Relaxed surfaces of RbSrBa6Bi3Te3 (R3)

Miller indices refer to the conventional cell with roughly a = 14.8 Å, c = 9.1 Å. A slab's termination, or an adsorbate's site, needn't be the most stable one. Unless it was free, the lattice is the bulk crystal's, which may come from another functional.

A (01-12) slab (18 Ba, 9 Bi, 3 Rb, 3 Sr and 9 Te atoms), relaxed in r2SCAN+rVV10 with the first 16 atoms held:
42
Lattice="9.0665 0 0 0 14.7877 0 0 0 28.7691" pbc="T T F"
Ba 2.032 10.028 12.2
Ba 6.47 12.252 12.26
Ba 0.285 3.689 12.824
Ba 4.799 3.561 12.857
Te 2.362 6.461 13.278
Bi 6.985 0.92 13.439
Ba 0.662 13.763 14.335
Ba 5.056 8.464 14.359
Te 8.368 10.203 14.371
Bi 3.871 11.959 14.552
Te 6.846 5.518 14.915
Bi 2.371 1.909 15.088
Sr 5.001 0 16.017
Rb 0.533 7.394 16.2
Ba 8.105 2.634 16.509
Ba 3.477 4.858 16.57
Ba 0.166 5.168 8.146
Ba 7.764 10.771 8.71
Ba 3.279 11.162 8.729
Te 5.709 13.499 8.877
Bi 1.098 8.351 9
Te 2.118 3.126 9.982
Ba 3.795 6.313 10.038
Ba 7.951 1.053 10.058
Bi 6.844 4.529 10.276
Te 0.748 12.798 10.611
Bi 5.387 9.292 10.781
Rb 3.522 0.146 11.467
Sr 8.039 7.379 11.665
Ba 6.498 11.208 17.06
Ba 1.848 11.165 17.512
Te 8.589 13.968 17.568
Bi 4.037 8.297 17.94
Te 5.34 2.764 18.474
Ba 2.277 1.233 18.619
Ba 6.792 6.08 18.673
Bi 0.788 4.381 18.952
Te 4.27 13.062 19.167
Bi 8.354 9.33 19.498
Sr 1.69 7.236 20.03
Rb 6.917 0.367 20.413
Ba 5.271 10.12 20.565

A (01-12) slab (18 Ba, 9 Bi, 3 Rb, 3 Sr and 9 Te atoms), relaxed in r2SCAN+rVV10 with the first 16 atoms held:
42
Lattice="9.0665 0 0 0 14.7877 0 0 0 28.5196" pbc="T T F"
Rb 6.519 7.394 11.95
Ba 5.025 2.634 12.26
Ba 0.396 4.858 12.32
Ba 7.792 10.954 12.917
Ba 3.278 11.083 12.884
Te 5.355 13.854 13.338
Bi 0.911 8.314 13.5
Ba 8.049 1.071 14.419
Te 2.295 2.809 14.431
Ba 3.655 6.369 14.395
Bi 6.864 4.565 14.612
Te 0.773 12.912 14.975
Bi 5.364 9.303 15.148
Sr 7.994 7.394 16.077
Rb 3.526 0 16.26
Ba 2.032 10.028 16.57
Ba 3.1 12.64 8.04
Ba 7.728 9.617 8.176
Ba 1.691 3.43 8.682
Ba 6.263 3.752 8.726
Te 8.627 6.361 8.835
Bi 4.015 0.966 9.061
Te 5.094 10.496 9.956
Bi 0.629 11.724 10.05
Ba 6.73 13.834 10.139
Ba 2.109 8.337 10.248
Te 3.794 5.378 10.563
Bi 8.425 1.942 10.69
Sr 1.963 0.047 11.879
Ba 6.423 12.255 16.673
Te 2.435 6.587 17.546
Ba 0.289 3.684 17.559
Ba 4.865 3.759 17.613
Bi 7.075 0.836 17.747
Te 8.333 10.189 18.499
Ba 5.223 8.652 18.749
Ba 0.711 13.573 18.941
Te 7.115 5.876 18.988
Bi 3.764 11.846 18.956
Bi 2.488 1.785 19.406
Sr 4.963 14.652 20.093
Rb 0.693 7.623 20.468

A (02-21) slab (12 Ba, 6 Bi, 2 Rb, 2 Sr and 6 Te atoms), relaxed in r2SCAN+rVV10 with the first 12 atoms held:
28
Lattice="10.4943 0 0 -0.0755 10.494 0 0 0 26.2687" pbc="T T F"
Te 2.575 5.219 11.106
Ba 1.926 1.8 11.677
Ba 3.386 8.566 11.688
Te -0.029 9.133 12.366
Bi 5.318 1.153 12.531
Sr 8.566 1.915 13.072
Ba 7.125 8.544 13.197
Bi 8.007 5.159 13.837
Ba 4.643 4.366 14.211
Ba 0.839 6.012 14.405
Te 1.361 2.607 15.028
Bi 4.056 7.688 15.069
Ba 1.57 3.394 8.105
Bi 2.779 0.328 8.569
Ba 9.981 9.836 9.074
Ba 6.082 0.603 9.264
Bi 9.156 2.594 9.679
Te 7.007 7.923 9.722
Rb 5.948 4.51 10.313
Ba 9.583 5.879 10.864
Ba 4.644 0.688 15.874
Te 7.946 0.018 15.969
Rb 0.729 9.619 16.176
Ba 8.955 3.275 16.948
Ba 7.205 7.059 16.922
Te 5.547 3.813 17.518
Sr 2.991 5.743 17.766
Bi 10.377 6.327 17.785

A (3-1-21) slab (18 Ba, 9 Bi, 3 Rb, 3 Sr and 9 Te atoms), relaxed in r2SCAN+rVV10 with the first 14 atoms held:
42
Lattice="9.0665 0 0 -0.0874 14.8942 0 0 0 28.4516" pbc="T T F"
Ba 1.944 11.038 12.229
Ba 6.648 3.627 12.253
Bi 3.904 5.37 13.496
Te 8.281 9.24 13.459
Te 5.355 0.849 13.946
Te 0.685 13.854 13.941
Sr 1.921 2.676 13.977
Ba 6.382 12.09 14.189
Bi 3.784 9.954 15.073
Bi 8.357 4.429 15.173
Ba 1.718 7.186 15.499
Ba 6.271 7.279 15.594
Ba 8.049 0.905 16.223
Rb 3.439 13.67 16.207
Ba 3.429 10.889 8.215
Ba 8.019 3.784 8.29
Bi 0.824 12.612 9.238
Te 5.458 2.035 9.308
Te 6.689 6.554 9.644
Te 2.15 8.227 9.794
Sr 8.13 9.844 9.881
Ba 3.509 4.874 9.951
Bi 0.857 2.686 10.785
Bi 5.355 11.791 10.84
Ba 7.698 14.607 10.914
Ba 3.137 14.817 10.888
Ba 4.92 8.409 11.94
Rb 0.372 6.225 11.992
Ba 5.024 3.544 16.615
Ba 0.587 11.065 16.574
Te 2.308 1.638 17.745
Bi 6.938 12.865 17.78
Sr 5.087 10.167 18.17
Ba 0.507 4.48 18.363
Te 3.6 6.65 18.409
Te 8.132 8.08 18.365
Bi 7.079 2.4 19.511
Bi 2.532 11.878 19.629
Ba 4.696 14.742 19.607
Ba 0.168 14.502 19.786
Ba 1.649 8.76 20.262
Rb 6.116 5.689 20.614

A (4-3-11) slab (24 Ba, 12 Bi, 4 Rb, 4 Sr and 12 Te atoms), relaxed in r2SCAN+rVV10 with the first 24 atoms held:
56
Lattice="10.4943 0 0 5.0961 16.628 0 0 0 28.1542" pbc="T T F"
Te 6.458 7.553 11.55
Rb 11.114 12.375 11.849
Bi 5.091 16.118 12.68
Ba 3.311 5.965 12.803
Te 7.671 12.108 12.759
Ba 7.098 0.506 13.017
Ba 9.739 8.893 12.952
Bi 3.981 2.482 13.062
Ba 4.262 12.777 13.193
Ba 7.049 4.53 13.269
Te 10.39 5.506 13.558
Bi 13.103 9.503 13.582
Sr 8.339 15.852 13.575
Ba 5.935 9.24 14.573
Te 11.629 14.223 14.861
Rb 11.189 2.417 15.161
Bi 5.166 6.16 15.992
Te 7.746 2.15 16.07
Ba 8.482 12.635 16.114
Ba 12.269 7.177 16.328
Ba 14.91 15.563 16.263
Bi 9.153 9.152 16.373
Ba 4.337 2.819 16.504
Ba 12.221 11.2 16.58
Ba 11.542 12.559 8.108
Te 1.497 0.758 8.424
Rb 5.859 5.785 8.422
Bi 10.23 9.665 9.271
Ba 13.96 16.338 9.373
Te 2.546 5.585 9.525
Bi 4.116 12.392 9.493
Ba 4.495 2.041 9.662
Ba 6.986 10.406 9.914
Ba 9.728 6.176 10.005
Bi 7.868 3.052 10.11
Ba 7.033 14.544 10.051
Te 10.538 15.33 10.096
Sr 2.886 9.114 10.244
Ba 11.271 2.627 11.202
Te 5.082 12.186 16.817
Bi 7.793 16.141 16.848
Sr 8.403 5.853 16.934
Te 11.57 4.326 18.168
Ba 11.068 15.888 18.213
Rb 6.135 9.183 18.573
Te 13.227 9.12 19.283
Bi 10.086 12.623 19.324
Ba 6.842 13.889 19.404
Ba 1.713 1.381 19.601
Ba 8.23 2.87 19.632
Ba 4.387 5.71 19.569
Ba 9.895 9.009 19.819
Bi 14.426 15.785 19.838
Te 4.935 2.208 19.905
Bi 7.725 6.253 20.144
Sr 13.233 12.557 20.053

A (21-31) slab (18 Ba, 9 Bi, 3 Rb, 3 Sr and 9 Te atoms), relaxed in r2SCAN+rVV10 with the first 17 atoms held:
42
Lattice="9.0665 0 0 0.0874 14.8942 0 0 0 28.4549" pbc="T T F"
Ba 6.736 10.25 11.947
Ba 3.477 7.698 12.229
Ba 8.049 0.158 12.28
Te 5.442 13.119 13.482
Bi 0.878 9.543 13.621
Rb 3.526 1.224 14.123
Bi 6.985 3.026 14.093
Bi 2.371 4.949 14.053
Ba 8.105 6.542 14.129
Te 5.375 8.514 15.055
Te 0.86 14.072 15.114
Ba 3.366 11.349 15.663
Ba 7.879 11.314 15.791
Ba 0.662 2.839 16.226
Sr 5.001 4.807 16.171
Ba 6.47 0.287 16.508
Ba 2.063 7.641 16.559
Ba 0.48 0.086 8.232
Ba 5.056 7.657 8.338
Bi 7.001 1.898 9.317
Rb 0.636 8.873 9.329
Te 2.606 5.768 9.361
Ba 5.265 13.783 9.634
Bi 3.961 10.455 9.78
Bi 8.428 12.349 9.874
Te 2.369 0.836 10.887
Ba 0.269 3.938 11.047
Te 6.894 6.727 10.957
Ba 4.786 3.71 11.194
Sr 2.056 12.271 11.827
Te 8.472 5.571 17.886
Bi 3.929 2.224 18.024
Ba 2.327 14.161 18.339
Bi 5.337 12.232 18.425
Rb 6.916 8.613 18.476
Bi 0.899 10.8 18.589
Te 8.61 1.204 19.516
Te 4.087 6.577 19.459
Ba 6.309 3.786 19.804
Ba 1.786 4.084 19.835
Sr 7.925 12.898 20.097
Ba 3.571 9.947 20.272

A (3-2-12) slab (24 Ba, 12 Bi, 4 Rb, 4 Sr and 12 Te atoms), relaxed in r2SCAN+rVV10 with the first 22 atoms held:
56
Lattice="10.4943 0 0 5.1716 16.5569 0 0 0 28.2187" pbc="T T F"
Ba 6.086 15.428 11.544
Bi 4.132 0.671 11.643
Rb 11.34 2.77 11.719
Te 5.294 7.788 11.946
Ba 9.89 13.806 11.882
Te 7.897 3.677 11.992
Ba 12.447 7.493 12.921
Te 6.609 12.396 13.214
Ba 7.249 0.615 13.618
Bi 0.146 0.273 14.632
Bi 2.836 4.486 14.601
Ba 9.735 10.719 14.65
Ba 13.956 13.64 14.809
Sr 3.394 1.166 14.904
Ba 6.162 5.475 14.87
Bi 9.379 7.275 14.968
Rb 6.093 9.373 15.045
Ba 9.965 3.852 15.208
Te 13.144 10.281 15.317
Te 10.541 14.392 15.272
Ba 7.2 14.097 16.247
Te 6.684 2.443 16.54
Bi 5.6 3.482 7.944
Bi 8.243 7.708 8.059
Ba 4.681 13.988 8.098
Bi 3.951 10.618 8.228
Ba 3.19 0.936 8.266
Ba 4.97 7.092 8.276
Rb 11.195 12.555 8.25
Sr 8.849 4.435 8.387
Ba 11.464 8.588 8.429
Te 10.345 1.071 8.604
Te 7.959 13.955 8.856
Ba 7.163 0.996 9.719
Ba 7.226 10.576 9.822
Te 11.951 5.691 9.993
Ba 4.521 4.19 11.177
Bi 13.258 14.416 11.222
Bi 10.566 10.25 11.364
Ba 8.688 7.081 11.474
Sr 13.888 11.079 11.48
Ba 12.456 7.179 16.934
Ba 9.974 0.761 17.896
Ba 3.451 3.663 17.976
Ba 11.349 11.981 18.04
Bi 5.5 6.759 18.199
Sr 8.755 8.159 18.234
Bi 7.87 11.339 18.163
Rb 11.287 15.979 18.381
Bi 14.376 13.895 18.499
Te 2.768 0.21 18.574
Te 10.636 4.334 18.61
Ba 4.465 10.195 18.615
Ba 7.434 4.288 19.262
Te 11.729 9.084 19.574
Ba 6.796 13.891 20.146

A (10-10) slab (18 Ba, 9 Bi, 3 Rb, 3 Sr and 9 Te atoms), relaxed in r2SCAN+rVV10 with the first 18 atoms held:
42
Lattice="9.1535 0 0 0 14.7877 0 0 0 28.5826" pbc="T T F"
Ba 4.165 13.717 11.955
Ba 8.766 1.024 12.095
Ba 2.664 3.833 12.219
Ba 7.216 11.098 12.249
Te 5.291 1.876 13.454
Bi 0.897 12.879 13.451
Ba 2.664 9.93 13.993
Ba 7.216 4.76 14.103
Bi 3.948 6.474 14.081
Te 8.342 8.327 14.051
Bi 0.897 2.829 15.044
Te 5.291 11.978 15.071
Sr 2.656 0 15.615
Rb 7.427 0 15.615
Ba 1.113 6.323 16.224
Ba 5.715 8.418 16.364
Ba 4.165 3.705 16.518
Ba 8.766 11.227 16.488
Ba 5.713 11.264 8.213
Ba 1.165 3.593 8.272
Bi 3.824 5.272 9.12
Te 8.11 9.385 9.358
Ba 5.592 2.404 9.699
Ba 0.973 12.233 9.778
Bi 7.002 13.936 9.801
Te 2.341 0.897 9.879
Sr 5.721 7.361 10.846
Bi 3.858 10.341 10.818
Te 8.322 4.387 10.871
Rb 1.382 7.463 10.885
Bi 6.931 5.571 17.818
Te 2.21 9.193 17.773
Ba 8.641 2.68 18.212
Ba 4.09 12.005 18.314
Bi 1.189 14.143 18.582
Te 5.667 0.58 18.653
Te 2.028 4.72 19.449
Sr 8.923 7.607 19.489
Bi 6.85 10.201 19.467
Rb 4.48 7.281 20.075
Ba 3.042 1.616 20.278
Ba 7.747 13.273 20.441

A (13-41) slab (24 Ba, 12 Bi, 4 Rb, 4 Sr and 12 Te atoms), relaxed in r2SCAN+rVV10 with the first 23 atoms held:
56
Lattice="10.4943 0 0 5.0961 16.628 0 0 0 28.3239" pbc="T T F"
Ba 12.345 9.418 11.606
Te 6.458 15.797 11.729
Ba 7.125 5.38 11.864
Ba 9.584 13.593 11.872
Te 12.993 12.843 12.142
Ba 0.839 2.597 12.212
Bi 5.242 8.535 12.212
Sr 8.49 9.087 12.965
Bi 4.056 3.977 13.371
Ba 13.805 15.835 13.751
Te 10.39 16.159 14.573
Rb 11.265 5.61 14.691
Bi 7.932 11.924 14.715
Ba 4.567 11.054 14.82
Ba 7.173 2.747 14.917
Te 11.78 9.126 15.04
Ba 4.413 6.923 15.183
Ba 7.049 15.338 15.176
Bi 10.565 1.865 15.523
Te 7.822 6.173 15.454
Ba 11.258 12.555 15.523
Sr 3.319 2.417 16.276
Bi 14.475 13.935 16.682
Rb 5.6 2.297 7.587
Te 4.783 13.255 8.078
Bi 13.041 8.659 8.204
Ba 11.987 12.049 8.288
Te 6.84 5.858 8.414
Ba 9.797 7.895 8.422
Ba 7.251 15.645 8.388
Ba 5.778 9.457 8.803
Te 2.274 2.557 8.935
Ba 9.558 3.781 8.879
Bi 10.558 15.328 8.893
Sr 13.67 15.414 9.92
Ba 3.445 5.829 10.035
Bi 9.12 10.679 10.102
Bi 8.027 1.924 11.324
Te 10.526 6.107 11.282
Rb 5.922 12.272 11.344
Ba 4.624 1.112 11.444
Ba 8.706 9.164 17.089
Te 5.186 9.582 18.037
Ba 9.944 4.437 18.126
Bi 2.962 5.047 18.237
Ba 7.355 12.73 18.212
Rb 11.092 15.487 18.185
Ba 9.803 0.266 18.32
Te 6.933 2.444 18.553
Ba 12.231 8.338 18.707
Te 7.745 16.418 18.672
Ba 6.28 6.185 18.768
Bi 10.584 11.723 18.882
Sr 13.72 11.999 19.101
Bi 9.279 7.185 19.858
Ba 3.991 2.51 20.161
